Relaxed point defects in NaInSi2O6 (C2/c)

Each is one defect in a periodic cell, named by the atoms that it adds and removes. Nearby atoms may have rearranged, and its site needn't be the most stable one. Unless it was free, the lattice is the bulk crystal's, which may come from another functional.

One O vacancy (In12Na12O71Si24), relaxed in r2SCAN:
119
Lattice="1.6003 -9.138 -5.1364 -3.3646 13.7071 -5.128 8.1654 13.7071 -10.2812" pbc="T T T"
In 6.013 17.328 -19.255
O 7.141 13.843 -18.079
O 6.584 17.591 -17.207
O 6.737 11.481 -17.071
Si 7.271 12.933 -16.698
Na 5.197 15.492 -16.697
In 5.196 19.239 -16.688
Na 5.189 24.66 -16.685
O 3.868 17.535 -16.202
O 6.335 13.609 -15.519
O 8.227 9.248 -15.306
O 3.235 13.78 -15.334
O 5.746 9.892 -14.623
O 5.745 19.016 -14.621
O 5.94 6.813 -14.491
O 5.933 15.947 -14.487
Si 6.469 5.356 -14.131
In 4.413 8.191 -14.122
Si 1.519 9.928 -14.088
Si 7.299 9.94 -14.126
Na 4.34 11.885 -14.098
Si 2.332 14.479 -14.145
Si 6.466 14.492 -14.123
In 4.4 17.313 -14.126
Na 4.375 21.066 -14.119
O 7.85 11.387 -13.762
O 2.878 15.93 -13.781
O 8.029 5.303 -13.64
O 3.063 9.859 -13.579
O 3.057 19.017 -13.636
O 5.541 4.673 -12.947
O 0.557 9.246 -12.935
O 5.539 13.797 -12.947
O 7.428 9.039 -12.739
O 2.466 13.59 -12.749
O 4.945 8.388 -12.054
O 4.945 17.552 -12.059
O 5.139 2.317 -11.931
O 0.156 6.887 -11.949
O 5.122 11.452 -11.908
Si 5.674 3.768 -11.564
Na 3.671 6.382 -11.587
Si 0.682 8.337 -11.563
Si 6.497 8.354 -11.555
Si 1.538 12.907 -11.562
Si 5.667 12.902 -11.555
Na 3.589 15.505 -11.56
Si 6.499 17.497 -11.564
In 3.608 19.249 -11.561
In 3.596 10.052 -11.475
O 7.038 6.899 -11.197
O 2.058 11.449 -11.201
O 7.032 16.042 -11.207
O 2.046 20.573 -11.204
O 7.229 12.98 -11.058
O 2.275 17.546 -11.058
O 2.223 8.358 -11.031
O 4.744 4.451 -10.382
O -0.27 8.995 -10.375
O 4.736 13.601 -10.382
O 1.7 4.671 -10.16
O 6.622 9.244 -10.169
O 1.677 13.805 -10.174
O 4.138 0.728 -9.51
O -0.76 5.411 -9.473
O 4.121 9.883 -9.454
O -0.626 11.371 -9.356
O 4.343 -2.323 -9.313
O -0.608 2.277 -9.345
O 4.284 6.795 -9.35
In 2.8 -0.946 -8.992
Si -0.091 0.817 -8.977
Na 2.866 2.749 -9.017
Si 4.864 5.354 -8.994
Si 0.817 5.492 -9.016
Si -0.125 9.907 -8.993
Si 5.666 9.928 -8.991
Na 2.82 11.855 -9.003
Si 0.749 14.498 -8.996
In 2.463 7.788 -8.938
O 6.265 11.365 -8.619
O 1.288 15.95 -8.637
O 1.467 0.749 -8.496
O 1.424 9.76 -8.507
O 3.939 4.664 -7.81
O -1.066 9.243 -7.807
O 0.901 4.676 -7.561
O 5.823 9.015 -7.608
O 0.879 13.608 -7.603
O 3.303 8.333 -6.952
O 3.344 -0.728 -6.921
O -1.606 12.975 -6.902
O 3.555 2.326 -6.779
O -1.448 6.907 -6.782
Si 4.867 8.313 -6.466
In 2.023 10.067 -6.469
Na 2.011 -2.747 -6.428
In 2.014 0.973 -6.425
Si 4.083 3.781 -6.413
Si -0.026 3.871 -6.435
Si -0.918 8.36 -6.41
Si -0.045 12.915 -6.423
Na 2.03 6.33 -6.279
O 0.544 2.422 -6.119
O 0.503 11.46 -6.078
O 0.66 -0.71 -5.92
O 0.649 8.377 -5.947
O 3.157 4.476 -5.228
O -1.832 9.057 -5.23
O 0.082 4.718 -5.016
O 2.554 0.737 -4.355
Na 1.188 2.768 -3.871
Na 1.113 -6.366 -3.84
In 1.214 -0.954 -3.85
Si -0.87 5.384 -3.84
O -0.34 6.84 -3.479
O -0.14 0.737 -3.357
O -0.731 4.486 -2.455
In 0.399 0.965 -1.28
